Relaxed structures from a DFT study of H2 adsorbed on Si-terminated tetragonal MoSi2(112)

They can include metastable forms and reference structures, such as a clean host or a free molecule. Learned potentials proposed many of the starting structures, and made any amorphous part.

A slab (H2Mo24Si60), relaxed in rev-vdW-DF2 with the first 48 atoms held:
86
Lattice="12.8556 0 0 -3.222 9.6417 0 0 0 25" pbc="T T F"
Si 3.178 3.18 6
Si 9.606 3.18 6
Si -0.039 6.394 6
Si 6.389 6.394 6
Si 3.172 9.608 6
Si 9.6 9.608 6
Si 5.609 2.397 6.673
Si 12.036 2.397 6.673
Si 2.392 5.611 6.673
Si 8.82 5.611 6.673
Si -0.825 8.825 6.673
Si 5.603 8.825 6.673
Mo 1.581 1.583 7.321
Mo 8.009 1.583 7.321
Mo 4.793 4.797 7.321
Mo 11.22 4.797 7.321
Mo 1.576 8.011 7.321
Mo 8.004 8.011 7.321
Si 3.982 0.769 7.968
Si 10.41 0.769 7.968
Si 0.765 3.983 7.968
Si 7.193 3.983 7.968
Si 3.977 7.197 7.968
Si 10.404 7.197 7.968
Si 3.196 3.199 8.641
Si 9.624 3.199 8.641
Si -0.02 6.413 8.641
Si 6.407 6.413 8.641
Si 3.191 9.627 8.641
Si 9.619 9.627 8.641
Mo 5.597 2.385 9.289
Mo 12.024 2.385 9.289
Mo 2.38 5.599 9.289
Mo 8.808 5.599 9.289
Mo -0.836 8.813 9.289
Mo 5.591 8.813 9.289
Si 1.57 1.571 9.937
Si 7.997 1.571 9.937
Si 4.781 4.785 9.937
Si 11.209 4.785 9.937
Si 1.564 7.999 9.937
Si 7.992 7.999 9.937
Si 4 0.787 10.609
Si 10.428 0.787 10.609
Si 0.784 4.001 10.609
Si 7.212 4.001 10.609
Si 3.995 7.215 10.609
Si 10.423 7.215 10.609
Mo 3.189 3.19 11.261
Mo 9.616 3.19 11.262
Mo -0.028 6.404 11.262
Mo 6.4 6.403 11.261
Mo 3.183 9.617 11.261
Mo 9.611 9.617 11.262
Si 5.609 2.404 11.851
Si 12.036 2.404 11.851
Si 2.392 5.618 11.85
Si 8.82 5.617 11.85
Si -0.824 8.831 11.85
Si 5.604 8.831 11.851
Si 1.591 1.573 12.731
Si 8.019 1.573 12.73
Si 4.802 4.786 12.732
Si 11.23 4.786 12.732
Si 1.586 8 12.734
Si 8.013 8 12.732
Mo 4.024 0.809 13.165
Mo 10.452 0.808 13.167
Mo 0.807 4.022 13.166
Mo 7.235 4.022 13.167
Mo -2.409 7.236 13.166
Mo 4.019 7.236 13.165
Si 3.22 3.155 13.859
Si 9.648 3.154 13.859
Si 0.004 6.37 13.86
Si 6.432 6.369 13.858
Si 3.216 9.583 13.857
Si 9.642 9.583 13.859
Si -0.617 2.312 14.328
Si 5.811 2.311 14.329
Si 2.595 5.526 14.327
Si 9.023 5.524 14.328
Si -0.628 8.744 14.327
Si 5.803 8.74 14.329
H 1.689 8.66 16.787
H 2.182 8.368 17.274

A slab (H2Mo24Si60), relaxed in rev-vdW-DF2 with the first 48 atoms held:
86
Lattice="12.8556 0 0 -3.222 9.6417 0 0 0 25" pbc="T T F"
Si 3.178 3.18 6
Si 9.606 3.18 6
Si -0.039 6.394 6
Si 6.389 6.394 6
Si 3.172 9.608 6
Si 9.6 9.608 6
Si 5.609 2.397 6.673
Si 12.036 2.397 6.673
Si 2.392 5.611 6.673
Si 8.82 5.611 6.673
Si -0.825 8.825 6.673
Si 5.603 8.825 6.673
Mo 1.581 1.583 7.321
Mo 8.009 1.583 7.321
Mo 4.793 4.797 7.321
Mo 11.22 4.797 7.321
Mo 1.576 8.011 7.321
Mo 8.004 8.011 7.321
Si 3.982 0.769 7.968
Si 10.41 0.769 7.968
Si 0.765 3.983 7.968
Si 7.193 3.983 7.968
Si 3.977 7.197 7.968
Si 10.404 7.197 7.968
Si 3.196 3.199 8.641
Si 9.624 3.199 8.641
Si -0.02 6.413 8.641
Si 6.407 6.413 8.641
Si 3.191 9.627 8.641
Si 9.619 9.627 8.641
Mo 5.597 2.385 9.289
Mo 12.024 2.385 9.289
Mo 2.38 5.599 9.289
Mo 8.808 5.599 9.289
Mo -0.836 8.813 9.289
Mo 5.591 8.813 9.289
Si 1.57 1.571 9.937
Si 7.997 1.571 9.937
Si 4.781 4.785 9.937
Si 11.209 4.785 9.937
Si 1.564 7.999 9.937
Si 7.992 7.999 9.937
Si 4 0.787 10.609
Si 10.428 0.787 10.609
Si 0.784 4.001 10.609
Si 7.212 4.001 10.609
Si 3.995 7.215 10.609
Si 10.423 7.215 10.609
Mo 3.189 3.189 11.262
Mo 9.617 3.189 11.261
Mo -0.028 6.403 11.262
Mo 6.4 6.403 11.261
Mo 3.183 9.617 11.261
Mo 9.611 9.617 11.262
Si 2.392 5.617 11.849
Si 5.608 2.404 11.85
Si 12.036 2.404 11.851
Si 8.82 5.617 11.851
Si -0.825 8.831 11.851
Si 5.604 8.831 11.851
Si 1.591 1.572 12.731
Si 8.02 1.572 12.73
Si 4.803 4.786 12.734
Si 11.23 4.785 12.731
Si 1.585 8 12.73
Si 8.014 8 12.73
Mo 4.024 0.808 13.167
Mo 10.452 0.808 13.167
Mo 0.808 4.022 13.166
Mo 7.236 4.022 13.166
Mo -2.409 7.236 13.167
Mo 4.019 7.237 13.165
Si 3.221 3.154 13.861
Si 9.649 3.154 13.859
Si 0.004 6.367 13.859
Si 6.433 6.368 13.858
Si 3.216 9.58 13.859
Si 9.643 9.581 13.859
Si -0.613 2.308 14.328
Si 5.819 2.305 14.325
Si 2.595 5.525 14.325
Si 9.025 5.523 14.329
Si -0.619 8.737 14.328
Si 5.809 8.736 14.329
H 5.373 4.763 16.725
H 5.024 5.156 17.264

A slab (H2Mo24Si60), relaxed in rev-vdW-DF2 with the first 48 atoms held:
86
Lattice="12.8556 0 0 -3.222 9.6417 0 0 0 25" pbc="T T F"
Si 3.178 3.18 6
Si 9.606 3.18 6
Si -0.039 6.394 6
Si 6.389 6.394 6
Si 3.172 9.608 6
Si 9.6 9.608 6
Si 5.609 2.397 6.673
Si 12.036 2.397 6.673
Si 2.392 5.611 6.673
Si 8.82 5.611 6.673
Si -0.825 8.825 6.673
Si 5.603 8.825 6.673
Mo 1.581 1.583 7.321
Mo 8.009 1.583 7.321
Mo 4.793 4.797 7.321
Mo 11.22 4.797 7.321
Mo 1.576 8.011 7.321
Mo 8.004 8.011 7.321
Si 3.982 0.769 7.968
Si 10.41 0.769 7.968
Si 0.765 3.983 7.968
Si 7.193 3.983 7.968
Si 3.977 7.197 7.968
Si 10.404 7.197 7.968
Si 3.196 3.199 8.641
Si 9.624 3.199 8.641
Si -0.02 6.413 8.641
Si 6.407 6.413 8.641
Si 3.191 9.627 8.641
Si 9.619 9.627 8.641
Mo 5.597 2.385 9.289
Mo 12.024 2.385 9.289
Mo 2.38 5.599 9.289
Mo 8.808 5.599 9.289
Mo -0.836 8.813 9.289
Mo 5.591 8.813 9.289
Si 1.57 1.571 9.937
Si 7.997 1.571 9.937
Si 4.781 4.785 9.937
Si 11.209 4.785 9.937
Si 1.564 7.999 9.937
Si 7.992 7.999 9.937
Si 4 0.787 10.609
Si 10.428 0.787 10.609
Si 0.784 4.001 10.609
Si 7.212 4.001 10.609
Si 3.995 7.215 10.609
Si 10.423 7.215 10.609
Mo 3.189 3.189 11.261
Mo 9.616 3.19 11.262
Mo -0.028 6.404 11.262
Mo 6.4 6.404 11.262
Mo 3.183 9.617 11.261
Mo 9.611 9.617 11.262
Si 12.037 2.404 11.85
Si 5.609 2.403 11.851
Si 2.392 5.617 11.851
Si 8.82 5.617 11.851
Si -0.825 8.832 11.85
Si 5.603 8.831 11.851
Si 1.592 1.572 12.734
Si 8.018 1.572 12.732
Si 4.803 4.786 12.73
Si 11.23 4.786 12.73
Si 1.586 7.999 12.73
Si 8.014 8 12.732
Mo 4.025 0.808 13.166
Mo 10.452 0.808 13.166
Mo 0.808 4.023 13.165
Mo 7.235 4.022 13.167
Mo -2.409 7.236 13.167
Mo 4.019 7.236 13.167
Si 3.222 3.155 13.857
Si 9.648 3.154 13.859
Si 0.004 6.366 13.859
Si 6.432 6.368 13.859
Si 3.216 9.582 13.859
Si 9.643 9.582 13.861
Si -0.616 2.311 14.325
Si 5.812 2.31 14.329
Si 2.597 5.522 14.329
Si 9.025 5.523 14.328
Si -0.616 8.734 14.326
Si 5.809 8.737 14.328
H 2.234 1.61 16.736
H 1.897 2.009 17.278

A slab (H2Mo24Si60), relaxed in rev-vdW-DF2 with the first 48 atoms held:
86
Lattice="12.8556 0 0 -3.222 9.6417 0 0 0 25" pbc="T T F"
Si 3.178 3.18 6
Si 9.606 3.18 6
Si -0.039 6.394 6
Si 6.389 6.394 6
Si 3.172 9.608 6
Si 9.6 9.608 6
Si 5.609 2.397 6.673
Si 12.036 2.397 6.673
Si 2.392 5.611 6.673
Si 8.82 5.611 6.673
Si -0.825 8.825 6.673
Si 5.603 8.825 6.673
Mo 1.581 1.583 7.321
Mo 8.009 1.583 7.321
Mo 4.793 4.797 7.321
Mo 11.22 4.797 7.321
Mo 1.576 8.011 7.321
Mo 8.004 8.011 7.321
Si 3.982 0.769 7.968
Si 10.41 0.769 7.968
Si 0.765 3.983 7.968
Si 7.193 3.983 7.968
Si 3.977 7.197 7.968
Si 10.404 7.197 7.968
Si 3.196 3.199 8.641
Si 9.624 3.199 8.641
Si -0.02 6.413 8.641
Si 6.407 6.413 8.641
Si 3.191 9.627 8.641
Si 9.619 9.627 8.641
Mo 5.597 2.385 9.289
Mo 12.024 2.385 9.289
Mo 2.38 5.599 9.289
Mo 8.808 5.599 9.289
Mo -0.836 8.813 9.289
Mo 5.591 8.813 9.289
Si 1.57 1.571 9.937
Si 7.997 1.571 9.937
Si 4.781 4.785 9.937
Si 11.209 4.785 9.937
Si 1.564 7.999 9.937
Si 7.992 7.999 9.937
Si 4 0.787 10.609
Si 10.428 0.787 10.609
Si 0.784 4.001 10.609
Si 7.212 4.001 10.609
Si 3.995 7.215 10.609
Si 10.423 7.215 10.609
Mo 3.189 3.19 11.262
Mo 9.617 3.189 11.261
Mo -0.028 6.404 11.262
Mo 6.4 6.404 11.261
Mo 3.183 9.617 11.262
Mo 9.611 9.617 11.261
Si 5.609 2.404 11.85
Si 12.037 2.403 11.851
Si 2.392 5.617 11.851
Si 8.82 5.617 11.851
Si -0.825 8.831 11.851
Si 5.603 8.832 11.85
Si 1.591 1.572 12.732
Si 8.019 1.572 12.733
Si 4.802 4.786 12.731
Si 11.23 4.786 12.73
Si 1.586 8 12.731
Si 8.014 7.999 12.73
Mo 4.024 0.808 13.166
Mo 10.453 0.809 13.166
Mo 0.808 4.022 13.167
Mo 7.236 4.023 13.165
Mo -2.409 7.236 13.167
Mo 4.019 7.236 13.167
Si 3.22 3.154 13.859
Si 9.649 3.154 13.857
Si 0.004 6.367 13.859
Si 6.432 6.366 13.859
Si 3.216 9.582 13.861
Si 9.644 9.582 13.859
Si -0.615 2.309 14.329
Si 5.812 2.311 14.325
Si 2.598 5.523 14.328
Si 9.025 5.522 14.329
Si -0.618 8.736 14.328
Si 5.813 8.733 14.326
H 8.643 1.598 16.74
H 8.302 2.021 17.26

A slab (H2Mo24Si60), relaxed in rev-vdW-DF2 with the first 48 atoms held:
86
Lattice="12.8556 0 0 -3.222 9.6417 0 0 0 25" pbc="T T F"
Si 3.178 3.18 6
Si 9.606 3.18 6
Si -0.039 6.394 6
Si 6.389 6.394 6
Si 3.172 9.608 6
Si 9.6 9.608 6
Si 5.609 2.397 6.673
Si 12.036 2.397 6.673
Si 2.392 5.611 6.673
Si 8.82 5.611 6.673
Si -0.825 8.825 6.673
Si 5.603 8.825 6.673
Mo 1.581 1.583 7.321
Mo 8.009 1.583 7.321
Mo 4.793 4.797 7.321
Mo 11.22 4.797 7.321
Mo 1.576 8.011 7.321
Mo 8.004 8.011 7.321
Si 3.982 0.769 7.968
Si 10.41 0.769 7.968
Si 0.765 3.983 7.968
Si 7.193 3.983 7.968
Si 3.977 7.197 7.968
Si 10.404 7.197 7.968
Si 3.196 3.199 8.641
Si 9.624 3.199 8.641
Si -0.02 6.413 8.641
Si 6.407 6.413 8.641
Si 3.191 9.627 8.641
Si 9.619 9.627 8.641
Mo 5.597 2.385 9.289
Mo 12.024 2.385 9.289
Mo 2.38 5.599 9.289
Mo 8.808 5.599 9.289
Mo -0.836 8.813 9.289
Mo 5.591 8.813 9.289
Si 1.57 1.571 9.937
Si 7.997 1.571 9.937
Si 4.781 4.785 9.937
Si 11.209 4.785 9.937
Si 1.564 7.999 9.937
Si 7.992 7.999 9.937
Si 4 0.787 10.609
Si 10.428 0.787 10.609
Si 0.784 4.001 10.609
Si 7.212 4.001 10.609
Si 3.995 7.215 10.609
Si 10.423 7.215 10.609
Mo 3.189 3.189 11.261
Mo 9.616 3.19 11.262
Mo -0.028 6.404 11.261
Mo 6.4 6.404 11.262
Mo 3.183 9.617 11.261
Mo 9.611 9.617 11.262
Si 12.037 2.403 11.85
Si 5.609 2.403 11.851
Si 2.392 5.617 11.851
Si 8.82 5.617 11.851
Si -0.825 8.832 11.85
Si 5.603 8.831 11.851
Si 1.592 1.572 12.734
Si 8.019 1.572 12.732
Si 4.803 4.786 12.73
Si 11.23 4.786 12.731
Si 1.586 8 12.73
Si 8.014 8 12.731
Mo 4.025 0.808 13.166
Mo 10.452 0.808 13.166
Mo 0.808 4.023 13.165
Mo 7.235 4.022 13.167
Mo -2.409 7.236 13.167
Mo 4.019 7.236 13.167
Si 3.222 3.155 13.858
Si 9.648 3.154 13.859
Si 0.004 6.366 13.859
Si 6.432 6.368 13.859
Si 3.216 9.582 13.859
Si 9.644 9.582 13.861
Si -0.617 2.312 14.325
Si 5.813 2.309 14.329
Si 2.596 5.522 14.329
Si 9.025 5.524 14.328
Si -0.616 8.734 14.326
Si 5.809 8.737 14.328
H 2.236 1.603 16.737
H 1.882 2.019 17.256
